Relaxed structures from a DFT study of Al substituting for Co at the Σ5 (310)[001] symmetric tilt grain boundary in fluorite CoSi2

They can include metastable forms and reference structures, such as a clean host or a free molecule. Learned potentials proposed many of the starting structures, and made any amorphous part.

A periodic cell (1 Al, 57 Co and 116 Si atoms), relaxed in r2SCAN with the first 30 atoms held:
174
Lattice="10.6311 0 0 0 8.4046 0 0 0 24.8159" pbc="T T T"
Co 2.725 0.786 0.029
Si 3.656 7.072 0.006
Co 8.019 0.847 0.064
Si 0.061 6.964 0.959
Si 1.296 2.67 1.147
Si 9.299 2.707 1.142
Si 6.72 2.503 1.173
Si 3.938 2.69 1.153
Co 5.468 6.508 1.215
Co 7.831 4.404 1.833
Si 4.041 0.046 1.969
Si 6.635 0.032 1.978
Si 9.235 0.237 1.963
Si 1.421 0.259 1.953
Co 2.629 4.325 1.968
Co 8.079 4.057 22.852
Si 1.355 8.123 22.975
Si 9.35 8.109 22.986
Si 1.401 2.174 23.518
Si 9.254 2.189 23.509
Co 5.449 6.568 23.541
Si 6.733 2.352 23.583
Si 3.936 2.537 23.591
Co 0.077 6.292 23.7
Co 10.608 3.738 24.37
Si 6.377 4.64 24.621
Co 4.04 4.792 24.641
Si 8.87 5.306 24.746
Si 1.798 5.151 24.792
Si 7.248 7.15 24.793
Co 5.314 1.776 2.716
Co 10.607 1.853 2.798
Si 1.361 5.997 2.809
Si 9.258 6.002 2.766
Si 3.972 5.971 2.866
Si 6.681 6.008 2.997
Si 6.612 3.483 3.641
Si 9.241 3.534 3.601
Co 2.655 7.719 3.623
Si 1.337 3.509 3.654
Si 3.986 3.474 3.659
Co 8.001 7.722 3.669
Co 10.601 5.199 4.424
Si 1.322 0.991 4.482
Si 3.995 0.981 4.485
Si 6.623 0.975 4.492
Si 9.31 1.001 4.489
Co 5.302 5.152 4.542
Co 2.668 2.652 5.334
Co 7.952 2.666 5.304
Si 1.324 6.865 5.313
Si 3.975 6.865 5.326
Si 9.303 6.872 5.342
Si 6.639 6.872 5.361
Si 1.33 4.368 6.119
Si 9.296 4.353 6.117
Co 0.001 0.145 6.154
Co 5.303 0.144 6.184
Si 3.97 4.329 6.197
Si 6.641 4.333 6.184
Si 1.337 1.815 7.004
Si 3.968 1.814 7.049
Si 6.638 1.819 7.015
Si 9.289 1.821 6.963
Co 2.652 6.033 7.016
Co 7.97 6.029 7.035
Co 0.024 3.532 7.792
Si 1.312 7.713 7.835
Si 9.291 7.751 7.825
Co 5.318 3.52 7.894
Si 3.989 7.691 7.863
Si 6.618 7.707 7.87
Si 6.63 5.197 8.634
Si 9.384 5.253 8.587
Co 2.614 0.937 8.747
Co 7.957 0.971 8.744
Si 1.325 5.222 8.675
Si 3.935 5.172 8.698
Si 9.423 2.544 9.346
Si 1.327 2.68 9.512
Si 3.916 2.684 9.49
Co 10.604 6.982 9.549
Si 6.548 2.609 9.558
Co 5.33 6.788 9.627
Si 3.965 0.088 10.349
Si 6.603 0.105 10.373
Co 2.586 4.346 10.438
Si 1.275 0.269 10.541
Si 9.274 0.28 10.548
Al 8.236 4.183 10.644
Si 1.367 6.178 11.118
Co 5.184 1.824 11.158
Si 6.657 5.962 11.239
Si 3.895 6.065 11.186
Si 9.29 6.316 11.204
Co 10.531 2.112 11.289
Co 10.608 4.649 12.032
Si 4.265 3.755 12.215
Si 1.759 3.103 12.323
Co 6.651 3.601 12.262
Si 3.378 1.251 12.402
Si 6.971 1.312 12.435
Co 2.59 7.558 12.47
Co 7.91 7.612 12.475
Si 8.934 3.086 12.736
Si 10.62 1.365 13.357
Co 5.16 1.869 13.643
Si 1.33 5.688 13.576
Si 6.69 5.715 13.604
Si 9.319 5.72 13.617
Si 3.91 5.898 13.584
Co 2.797 3.993 14.244
Si 1.415 8.13 14.404
Si 9.216 8.133 14.394
Si 3.994 8.364 14.401
Si 6.585 8.354 14.403
Co 7.966 4.1 14.47
Co 5.303 6.624 15.149
Si 1.371 2.392 15.185
Co 0.03 6.538 15.245
Si 6.629 2.428 15.322
Si 9.262 2.394 15.252
Si 3.951 2.394 15.426
Si 1.398 4.859 16.038
Co 2.626 0.67 16.091
Co 7.974 0.683 16.056
Si 4.007 4.913 16.073
Si 6.616 4.936 16.133
Si 9.287 4.9 16.122
Co 0.029 3.196 16.847
Si 1.325 7.393 16.942
Si 4.002 7.423 16.933
Si 6.626 7.422 16.921
Si 9.311 7.412 16.924
Co 5.306 3.25 17.002
Co 2.68 5.73 17.743
Si 1.327 1.524 17.765
Si 3.983 1.522 17.792
Si 6.646 1.538 17.764
Si 9.305 1.534 17.752
Co 7.959 5.761 17.782
Si 1.337 4.042 18.562
Si 9.302 4.036 18.55
Si 6.65 4.084 18.641
Co 0.005 8.257 18.596
Co 5.321 8.256 18.62
Si 3.977 4.068 18.653
Co 2.651 2.361 19.445
Co 7.975 2.379 19.441
Si 1.349 6.57 19.438
Si 9.305 6.583 19.442
Si 3.986 6.577 19.476
Si 6.654 6.591 19.489
Si 9.3 0.695 20.241
Co 10.617 4.868 20.222
Si 1.355 0.661 20.264
Si 4.007 0.71 20.312
Si 6.638 0.714 20.293
Co 5.309 4.893 20.349
Si 1.275 3.156 21.075
Si 3.921 3.242 21.12
Si 6.693 3.242 21.125
Si 9.33 3.172 21.093
Co 2.673 7.435 21.182
Co 8.025 7.466 21.172
Si 1.318 5.742 21.855
Si 6.734 5.707 21.909
Si 9.332 5.724 21.919
Co 10.63 1.368 21.966
Co 5.314 1.626 22.041
Si 3.955 5.658 22.068
Co 2.453 4.039 22.783
Si 4.028 8.316 22.787
Si 6.656 8.321 22.76

A periodic cell (1 Al, 57 Co and 116 Si atoms), relaxed in r2SCAN with the first 30 atoms held:
174
Lattice="10.6311 0 0 0 8.4046 0 0 0 24.8159" pbc="T T T"
Co 2.725 0.786 0.029
Si 3.656 7.072 0.006
Co 8.019 0.847 0.064
Si 0.061 6.964 0.959
Si 1.296 2.67 1.147
Si 9.299 2.707 1.142
Si 6.72 2.503 1.173
Si 3.938 2.69 1.153
Co 5.468 6.508 1.215
Co 7.831 4.404 1.833
Si 4.041 0.046 1.969
Si 6.635 0.032 1.978
Si 9.235 0.237 1.963
Si 1.421 0.259 1.953
Co 2.629 4.325 1.968
Co 8.079 4.057 22.852
Si 1.355 8.123 22.975
Si 9.35 8.109 22.986
Si 1.401 2.174 23.518
Si 9.254 2.189 23.509
Co 5.449 6.568 23.541
Si 6.733 2.352 23.583
Si 3.936 2.537 23.591
Co 0.077 6.292 23.7
Co 10.608 3.738 24.37
Si 6.377 4.64 24.621
Co 4.04 4.792 24.641
Si 8.87 5.306 24.746
Si 1.798 5.151 24.792
Si 7.248 7.15 24.793
Co 5.315 1.776 2.713
Co 10.606 1.854 2.797
Si 1.359 5.996 2.806
Si 9.258 6.001 2.767
Si 3.971 5.971 2.864
Si 6.684 6.01 2.993
Si 1.336 3.51 3.65
Si 6.612 3.484 3.643
Si 9.238 3.534 3.603
Co 2.653 7.718 3.623
Si 3.986 3.473 3.655
Co 8.003 7.728 3.659
Co 10.6 5.194 4.425
Si 1.316 0.989 4.478
Si 3.995 0.984 4.476
Si 6.627 0.98 4.489
Si 9.305 1.006 4.495
Co 5.303 5.151 4.537
Co 2.661 2.648 5.321
Co 7.952 2.669 5.304
Si 1.318 6.865 5.306
Si 3.978 6.864 5.322
Si 6.632 6.879 5.344
Si 9.309 6.879 5.325
Si 1.327 4.362 6.113
Si 9.288 4.358 6.129
Co 5.305 0.149 6.171
Co 10.626 0.148 6.153
Si 3.962 4.327 6.179
Si 6.644 4.339 6.189
Si 1.326 1.822 6.995
Si 3.969 1.814 7.031
Si 6.638 1.829 7.03
Si 9.286 1.833 6.997
Co 2.648 6.026 7.001
Co 7.97 6.051 6.991
Co 0.021 3.535 7.793
Si 1.326 7.713 7.801
Si 3.987 7.694 7.839
Si 9.283 7.742 7.827
Co 5.296 3.517 7.871
Si 6.619 7.705 7.863
Si 6.647 5.19 8.625
Si 9.361 5.254 8.605
Co 2.618 0.939 8.717
Co 7.958 0.974 8.739
Si 1.311 5.226 8.665
Si 3.934 5.167 8.686
Si 9.325 2.673 9.423
Si 1.323 2.677 9.47
Si 3.921 2.692 9.47
Co 0.014 7.016 9.526
Si 6.637 2.729 9.578
Co 5.285 6.81 9.594
Co 8.098 4.418 10.245
Si 3.965 0.108 10.326
Si 6.598 0.107 10.336
Co 2.572 4.345 10.432
Si 1.316 0.248 10.528
Si 9.298 0.268 10.506
Co 5.188 1.836 11.138
Si 6.683 5.912 11.106
Si 1.358 6.181 11.109
Si 9.229 6.213 11.058
Si 3.893 6.068 11.168
Co 0.011 2.042 11.257
Si 8.838 3.132 11.928
Co 10.604 4.651 12.04
Co 6.611 3.636 12.174
Si 4.249 3.76 12.198
Si 1.784 3.108 12.322
Si 3.414 1.241 12.405
Si 6.992 1.313 12.386
Co 7.927 7.612 12.433
Co 2.606 7.548 12.498
Si 10.594 1.457 13.361
Si 6.638 5.861 13.456
Si 9.345 5.89 13.509
Co 5.222 1.869 13.642
Si 1.335 5.708 13.569
Si 3.909 5.897 13.574
Al 7.923 3.91 14.122
Co 2.791 4.007 14.249
Si 1.4 8.179 14.393
Si 9.219 8.197 14.379
Si 4.007 8.351 14.405
Si 6.607 8.351 14.38
Co 5.35 6.59 15.136
Si 1.396 2.395 15.197
Co 0.005 6.564 15.226
Si 9.367 2.304 15.286
Si 6.523 2.314 15.427
Si 3.95 2.4 15.415
Si 1.4 4.884 16.035
Co 2.649 0.667 16.091
Co 7.965 0.698 16.073
Si 3.997 4.913 16.076
Si 9.36 4.931 16.138
Si 6.588 4.918 16.161
Co 0.032 3.214 16.855
Si 1.321 7.405 16.928
Si 4.018 7.413 16.927
Si 6.634 7.427 16.928
Si 9.314 7.433 16.936
Co 5.295 3.247 17.03
Co 2.677 5.743 17.739
Co 7.973 5.733 17.736
Si 1.337 1.526 17.766
Si 3.979 1.514 17.805
Si 6.641 1.526 17.82
Si 9.313 1.54 17.774
Si 9.315 4.034 18.576
Si 1.339 4.053 18.57
Co 5.323 8.244 18.626
Co 0.009 8.265 18.598
Si 3.968 4.081 18.662
Si 6.65 4.08 18.66
Co 2.652 2.369 19.447
Si 1.352 6.578 19.441
Si 9.307 6.578 19.429
Co 7.982 2.382 19.45
Si 3.982 6.577 19.483
Si 6.665 6.581 19.475
Si 9.303 0.692 20.25
Co 10.623 4.875 20.234
Si 1.359 0.664 20.267
Si 4.006 0.709 20.313
Si 6.641 0.711 20.303
Co 5.312 4.896 20.353
Si 1.275 3.156 21.08
Si 3.923 3.244 21.125
Si 6.693 3.242 21.133
Si 9.338 3.176 21.101
Co 2.675 7.438 21.189
Co 8.025 7.457 21.162
Si 1.323 5.746 21.86
Si 6.736 5.706 21.911
Si 9.333 5.724 21.923
Co 0 1.366 21.97
Co 5.315 1.626 22.042
Si 3.954 5.657 22.072
Co 2.453 4.038 22.786
Si 4.03 8.319 22.792
Si 6.658 8.319 22.759

A periodic cell (1 Al, 57 Co and 116 Si atoms), relaxed in r2SCAN with the first 30 atoms held:
174
Lattice="10.6311 0 0 0 8.4046 0 0 0 24.8159" pbc="T T T"
Co 2.725 0.786 0.029
Si 3.656 7.072 0.006
Co 8.019 0.847 0.064
Si 0.061 6.964 0.959
Si 1.296 2.67 1.147
Si 9.299 2.707 1.142
Si 6.72 2.503 1.173
Si 3.938 2.69 1.153
Co 5.468 6.508 1.215
Co 7.831 4.404 1.833
Si 4.041 0.046 1.969
Si 6.635 0.032 1.978
Si 9.235 0.237 1.963
Si 1.421 0.259 1.953
Co 2.629 4.325 1.968
Co 8.079 4.057 22.852
Si 1.355 8.123 22.975
Si 9.35 8.109 22.986
Si 1.401 2.174 23.518
Si 9.254 2.189 23.509
Co 5.449 6.568 23.541
Si 6.733 2.352 23.583
Si 3.936 2.537 23.591
Co 0.077 6.292 23.7
Co 10.608 3.738 24.37
Si 6.377 4.64 24.621
Co 4.04 4.792 24.641
Si 8.87 5.306 24.746
Si 1.798 5.151 24.792
Si 7.248 7.15 24.793
Co 5.314 1.774 2.715
Co 10.606 1.852 2.798
Si 1.356 5.992 2.807
Si 9.258 5.998 2.768
Si 3.974 5.967 2.866
Si 6.68 6.005 2.996
Si 6.612 3.48 3.642
Si 9.234 3.53 3.604
Co 2.654 7.713 3.625
Si 1.338 3.506 3.652
Si 3.983 3.469 3.658
Co 8.001 7.723 3.662
Co 10.597 5.187 4.427
Si 1.315 0.983 4.479
Si 3.996 0.977 4.479
Si 6.621 0.971 4.491
Si 9.304 1.001 4.494
Co 5.303 5.143 4.544
Co 2.66 2.64 5.326
Co 7.946 2.66 5.303
Si 1.316 6.857 5.304
Si 3.975 6.853 5.326
Si 9.303 6.866 5.33
Si 6.635 6.866 5.353
Si 1.321 4.35 6.115
Si 9.286 4.345 6.13
Co 5.302 0.135 6.177
Co 10.622 0.139 6.15
Si 3.968 4.312 6.187
Si 6.642 4.327 6.198
Si 1.323 1.811 6.998
Si 3.968 1.802 7.035
Si 6.635 1.816 7.028
Si 9.278 1.821 6.999
Co 2.643 6.011 6.999
Co 7.973 6.028 7.004
Co 0.009 3.519 7.796
Si 1.324 7.701 7.795
Si 3.984 7.676 7.847
Si 9.271 7.732 7.817
Co 5.31 3.502 7.889
Si 6.615 7.677 7.868
Si 9.345 5.228 8.633
Co 2.61 0.926 8.722
Co 7.944 0.957 8.732
Si 3.928 5.145 8.674
Si 6.697 5.145 8.668
Si 1.298 5.214 8.656
Si 9.303 2.643 9.422
Si 1.302 2.659 9.481
Si 3.908 2.675 9.46
Co 10.628 7.031 9.519
Si 6.652 2.718 9.608
Co 5.301 6.76 9.586
Si 3.966 0.068 10.326
Si 6.583 0.074 10.336
Co 8.149 4.341 10.337
Co 2.566 4.321 10.42
Si 1.283 0.27 10.527
Si 9.267 0.266 10.513
Si 9.22 6.201 11.03
Co 5.176 1.83 11.117
Si 6.662 5.833 11.141
Si 3.905 6.023 11.136
Si 1.355 6.173 11.051
Co 10.56 2.094 11.269
Co 10.614 4.707 12.077
Co 6.582 3.6 12.229
Si 4.249 3.743 12.194
Si 1.766 3.082 12.3
Si 8.813 3.213 12.329
Co 7.826 7.59 12.336
Si 3.39 1.24 12.369
Si 6.971 1.316 12.371
Co 2.652 7.524 12.399
Si 10.574 1.419 13.332
Si 9.156 5.826 13.441
Si 1.448 5.692 13.482
Si 6.629 5.672 13.527
Co 5.184 1.845 13.614
Si 3.95 5.877 13.551
Co 2.8 3.989 14.241
Si 1.548 8.292 14.243
Si 9.024 8.26 14.174
Co 8.025 4.096 14.367
Si 4.033 8.361 14.384
Si 6.541 8.362 14.365
Co 5.317 6.61 15.124
Si 1.381 2.377 15.175
Si 9.277 2.39 15.204
Al 0.002 6.65 15.229
Si 6.656 2.446 15.265
Si 3.984 2.398 15.398
Co 7.991 0.663 16.015
Si 1.479 4.763 16.026
Co 2.648 0.672 16.063
Si 9.212 4.793 16.13
Si 4.038 4.911 16.061
Si 6.64 4.929 16.078
Co 0.038 3.208 16.834
Si 4.034 7.425 16.914
Si 6.613 7.419 16.903
Co 5.339 3.253 16.968
Si 1.404 7.509 17.087
Si 9.23 7.499 17.087
Si 6.659 1.536 17.741
Si 9.305 1.566 17.742
Co 2.652 5.749 17.701
Si 4.002 1.537 17.78
Si 1.345 1.556 17.765
Co 7.975 5.759 17.759
Si 9.312 4.039 18.567
Si 1.338 4.052 18.574
Si 3.986 4.082 18.619
Si 6.653 4.088 18.627
Co 0.006 8.299 18.642
Co 5.326 8.256 18.606
Co 2.668 2.379 19.434
Co 7.974 2.386 19.43
Si 1.351 6.577 19.466
Si 3.985 6.581 19.46
Si 6.66 6.593 19.479
Si 9.306 6.587 19.472
Co 10.622 4.875 20.225
Si 1.381 0.684 20.285
Si 4.017 0.715 20.305
Si 6.635 0.719 20.287
Si 9.281 0.709 20.269
Co 5.309 4.899 20.326
Si 1.283 3.161 21.075
Si 3.929 3.249 21.116
Si 6.69 3.245 21.12
Si 9.331 3.177 21.094
Co 2.684 7.435 21.181
Co 8.016 7.463 21.176
Si 1.325 5.744 21.867
Si 6.726 5.703 21.905
Si 9.332 5.724 21.93
Co 0.002 1.372 21.971
Co 5.315 1.63 22.04
Si 3.962 5.655 22.067
Co 2.459 4.038 22.783
Si 4.031 8.321 22.789
Si 6.653 8.325 22.763

A slab (1 Al, 57 Co and 116 Si atoms, net moment 2.6 μB), relaxed in r2SCAN with the first 30 atoms held:
174
Lattice="10.6311 0 0 0 8.4046 0 0 0 37.41" pbc="T T F"
Co 8.067 4.074 16.045
Si 1.344 8.139 16.164
Si 9.346 8.125 16.172
Si 1.404 2.187 16.713
Si 9.239 2.201 16.705
Co 5.44 6.574 16.734
Si 6.723 2.365 16.77
Si 3.931 2.54 16.78
Co 0.066 6.302 16.896
Co 10.599 3.744 17.556
Si 6.369 4.648 17.812
Co 4.032 4.795 17.834
Si 8.862 5.316 17.937
Co 2.718 0.79 18.036
Si 1.79 5.16 17.973
Si 3.649 7.077 18.015
Si 7.239 7.159 17.986
Co 8.003 0.861 18.071
Si 0.05 6.97 18.975
Si 9.291 2.719 19.149
Si 6.713 2.516 19.182
Si 1.285 2.681 19.154
Si 3.923 2.696 19.159
Co 5.461 6.512 19.225
Co 7.825 4.416 19.842
Si 6.624 0.042 19.986
Si 4.031 0.055 19.976
Si 9.226 0.244 19.969
Si 1.411 0.268 19.961
Co 2.617 4.339 19.97
Si 10.623 1.452 6.503
Co 5.287 1.533 6.809
Si 9.371 5.75 6.824
Si 1.227 5.724 6.862
Si 3.936 5.68 6.882
Co 2.613 4.084 7.545
Co 7.977 4.1 7.561
Si 1.392 8.198 7.587
Si 9.22 8.18 7.566
Si 3.965 8.306 7.596
Si 6.634 8.349 7.654
Co 5.323 6.604 8.299
Si 1.301 2.383 8.418
Si 3.968 2.435 8.4
Si 6.642 2.422 8.401
Si 9.284 2.43 8.398
Co -0.001 6.637 8.54
Si 3.979 4.899 9.248
Si 6.645 4.932 9.205
Si 9.268 4.924 9.246
Co 2.662 0.712 9.265
Co 7.988 0.727 9.275
Si 1.341 4.91 9.271
Co 5.308 3.254 10.104
Co 10.616 3.251 10.077
Si 4.024 7.426 10.056
Si 6.633 7.428 10.064
Si 1.349 7.46 10.143
Si 9.289 7.468 10.154
Si 1.318 1.562 10.93
Si 3.994 1.557 10.922
Si 6.642 1.575 10.929
Si 9.314 1.562 10.945
Co 2.695 5.77 10.935
Co 7.941 5.765 10.936
Si 1.345 4.071 11.759
Si 3.99 4.078 11.796
Si 6.628 4.087 11.776
Si 9.278 4.071 11.752
Co 0.016 8.284 11.821
Co 5.321 8.27 11.762
Co 2.665 2.381 12.606
Co 7.961 2.402 12.621
Si 1.354 6.593 12.634
Si 9.294 6.6 12.62
Si 3.992 6.599 12.668
Si 6.652 6.604 12.656
Si 9.287 0.722 13.433
Co 10.615 4.896 13.412
Si 1.37 0.693 13.461
Si 4.014 0.725 13.472
Si 6.625 0.729 13.463
Co 5.31 4.906 13.507
Si 1.278 3.176 14.248
Si 9.323 3.198 14.279
Si 3.928 3.255 14.292
Si 6.683 3.259 14.304
Co 8.012 7.484 14.347
Co 2.679 7.458 14.372
Si 6.721 5.722 15.085
Si 9.321 5.747 15.105
Si 1.323 5.762 15.054
Co 10.624 1.396 15.156
Co 5.31 1.635 15.222
Si 3.959 5.67 15.24
Si 6.65 8.329 15.946
Co 2.46 4.046 15.96
Si 4.025 8.332 15.982
Co 5.303 1.788 20.725
Co 10.596 1.864 20.808
Si 1.342 6.003 20.832
Si 9.251 6.012 20.799
Si 3.961 5.982 20.88
Si 6.675 6.022 21.014
Si 9.232 3.544 21.619
Co 2.644 7.732 21.639
Si 1.319 3.53 21.667
Si 3.974 3.487 21.671
Si 6.603 3.496 21.655
Co 7.993 7.736 21.683
Si 1.302 1 22.5
Si 3.981 1.003 22.5
Si 6.618 0.993 22.504
Si 9.299 1.015 22.516
Co 10.583 5.201 22.466
Co 5.296 5.162 22.562
Co 2.639 2.672 23.338
Co 7.946 2.687 23.315
Si 1.3 6.883 23.323
Si 3.971 6.879 23.332
Si 6.639 6.88 23.389
Si 9.278 6.878 23.38
Co 5.301 0.155 24.185
Co 10.609 0.158 24.182
Si 3.962 4.332 24.214
Si 6.639 4.346 24.217
Si 1.289 4.361 24.176
Si 9.278 4.359 24.178
Si 1.294 1.847 25.01
Si 3.978 1.843 25.033
Si 6.631 1.837 25.025
Si 9.265 1.839 25.022
Co 2.638 6.048 24.999
Co 7.953 6.026 25.079
Si 1.323 7.735 25.845
Co 5.331 3.522 25.907
Co 10.581 3.518 25.898
Si 3.971 7.72 25.859
Si 6.612 7.726 25.895
Si 9.258 7.758 25.866
Co 2.63 0.996 26.697
Co 7.93 1.024 26.733
Si 1.275 5.241 26.66
Si 3.99 5.238 26.661
Si 9.266 5.19 26.748
Si 6.662 5.176 26.769
Si 1.286 2.634 27.545
Si 3.99 2.648 27.541
Co 10.611 6.943 27.5
Si 6.598 2.698 27.64
Si 9.287 2.671 27.589
Co 5.284 6.893 27.619
Co 2.641 4.343 28.204
Si 3.893 0.134 28.384
Si 1.28 0.207 28.414
Si 6.613 0.213 28.419
Si 9.259 0.208 28.455
Co 8.011 4.328 28.579
Si 6.651 6.123 29.144
Si 9.327 6.155 29.112
Si 1.198 5.869 29.211
Si 3.863 6.012 29.221
Co 10.614 1.9 29.311
Co 5.163 1.817 29.372
Si 1.497 3.431 29.968
Si 3.833 3.571 29.997
Co 2.49 7.609 30.054
Co 7.914 7.639 30.105
Si 8.723 2.698 30.218
Al 6.358 3.655 30.241
Co 10.14 4.41 30.313
Si 3.632 0.967 30.703
Si 6.853 1.11 30.75
Si 8.05 5.361 31.051

A slab (58 Co and 116 Si atoms, net moment 1.1 μB), relaxed in r2SCAN with the first 30 atoms held:
174
Lattice="10.6311 0 0 0 8.4046 0 0 0 37.41" pbc="T T F"
Co 8.067 4.074 16.045
Si 1.344 8.139 16.164
Si 9.346 8.125 16.172
Si 1.404 2.187 16.713
Si 9.239 2.201 16.705
Co 5.44 6.574 16.734
Si 6.723 2.365 16.77
Si 3.931 2.54 16.78
Co 0.066 6.302 16.896
Co 10.599 3.744 17.556
Si 6.369 4.648 17.812
Co 4.032 4.795 17.834
Si 8.862 5.316 17.937
Co 2.718 0.79 18.036
Si 1.79 5.16 17.973
Si 3.649 7.077 18.015
Si 7.239 7.159 17.986
Co 8.003 0.861 18.071
Si 0.05 6.97 18.975
Si 9.291 2.719 19.149
Si 6.713 2.516 19.182
Si 1.285 2.681 19.154
Si 3.923 2.696 19.159
Co 5.461 6.512 19.225
Co 7.825 4.416 19.842
Si 6.624 0.042 19.986
Si 4.031 0.055 19.976
Si 9.226 0.244 19.969
Si 1.411 0.268 19.961
Co 2.617 4.339 19.97
Si 10.623 1.451 6.503
Co 5.287 1.533 6.808
Si 9.371 5.75 6.824
Si 1.227 5.724 6.862
Si 3.937 5.679 6.882
Co 2.613 4.083 7.545
Co 7.977 4.1 7.561
Si 1.392 8.197 7.587
Si 9.22 8.179 7.566
Si 3.965 8.306 7.597
Si 6.633 8.349 7.655
Co 5.323 6.604 8.298
Si 1.301 2.383 8.418
Si 3.968 2.435 8.399
Si 6.642 2.421 8.401
Si 9.284 2.43 8.397
Co 0 6.636 8.541
Si 3.979 4.898 9.248
Si 6.645 4.932 9.205
Si 9.268 4.924 9.246
Co 2.662 0.712 9.265
Co 7.988 0.727 9.275
Si 1.341 4.91 9.27
Co 5.308 3.253 10.104
Co 10.616 3.251 10.077
Si 4.024 7.426 10.056
Si 6.633 7.428 10.064
Si 1.349 7.46 10.143
Si 9.289 7.467 10.153
Si 1.318 1.562 10.93
Si 3.994 1.557 10.922
Si 6.641 1.575 10.928
Si 9.314 1.562 10.945
Co 2.695 5.77 10.935
Co 7.941 5.765 10.936
Si 1.345 4.071 11.759
Si 3.99 4.077 11.795
Si 6.628 4.087 11.775
Si 9.278 4.07 11.752
Co 0.015 8.284 11.82
Co 5.321 8.269 11.762
Co 2.665 2.381 12.606
Co 7.961 2.401 12.62
Si 1.354 6.593 12.634
Si 9.294 6.599 12.62
Si 3.992 6.599 12.668
Si 6.652 6.604 12.656
Si 9.287 0.722 13.433
Co 10.615 4.896 13.412
Si 1.37 0.692 13.461
Si 4.014 0.725 13.472
Si 6.625 0.729 13.463
Co 5.31 4.905 13.507
Si 1.278 3.176 14.248
Si 9.322 3.198 14.279
Si 3.928 3.255 14.292
Si 6.683 3.259 14.304
Co 8.012 7.484 14.347
Co 2.679 7.458 14.372
Si 6.72 5.722 15.085
Si 9.321 5.747 15.105
Si 1.323 5.762 15.054
Co 10.624 1.396 15.156
Co 5.31 1.634 15.222
Si 3.959 5.67 15.24
Si 6.65 8.329 15.946
Co 2.46 4.046 15.96
Si 4.025 8.332 15.982
Co 5.303 1.788 20.726
Co 10.596 1.864 20.808
Si 1.343 6.004 20.832
Si 9.25 6.012 20.796
Si 3.962 5.981 20.881
Si 6.673 6.019 21.014
Si 9.231 3.545 21.621
Co 2.644 7.73 21.64
Si 1.319 3.53 21.665
Si 3.976 3.488 21.669
Si 6.604 3.495 21.659
Co 7.993 7.737 21.682
Si 1.302 1.001 22.5
Si 3.982 1 22.502
Si 6.616 0.992 22.507
Si 9.296 1.019 22.512
Co 10.583 5.203 22.466
Co 5.296 5.162 22.567
Co 2.641 2.674 23.333
Co 7.947 2.685 23.318
Si 1.301 6.881 23.329
Si 3.966 6.878 23.339
Si 6.634 6.882 23.383
Si 9.278 6.877 23.376
Co 5.298 0.153 24.192
Co 10.603 0.158 24.177
Si 3.962 4.329 24.216
Si 6.638 4.343 24.226
Si 1.292 4.363 24.173
Si 9.281 4.358 24.183
Si 3.972 1.841 25.026
Si 6.634 1.835 25.028
Si 9.267 1.844 25.031
Si 1.289 1.85 24.998
Co 2.635 6.04 25.012
Co 7.949 6.031 25.064
Si 1.319 7.732 25.839
Co 5.329 3.514 25.911
Co 10.604 3.524 25.892
Si 3.959 7.726 25.864
Si 6.604 7.71 25.902
Si 9.251 7.756 25.861
Co 2.607 1.01 26.684
Co 7.926 1.01 26.741
Si 1.297 5.231 26.702
Si 3.964 5.207 26.665
Si 9.276 5.201 26.729
Si 6.663 5.181 26.766
Si 3.965 2.658 27.512
Co 10.611 6.961 27.497
Si 1.295 2.675 27.566
Si 9.295 2.665 27.56
Co 5.258 6.858 27.612
Si 6.602 2.691 27.659
Co 2.673 4.383 28.325
Si 3.875 0.143 28.363
Si 6.603 0.137 28.394
Si 1.247 0.234 28.402
Si 9.225 0.201 28.493
Co 8.057 4.349 28.492
Si 9.333 6.165 29.099
Si 6.474 5.898 29.244
Si 1.219 5.958 29.235
Si 3.813 6.13 29.207
Co 5.16 1.742 29.309
Co 10.565 1.935 29.324
Si 4.114 3.626 29.894
Si 1.61 3.32 30.034
Co 2.498 7.728 30.042
Co 7.82 7.555 30.09
Si 8.667 2.856 30.187
Co 6.455 3.577 30.219
Co 10.275 4.436 30.285
Si 3.302 1.325 30.591
Si 6.889 1.162 30.656
Si 8.064 5.241 30.942
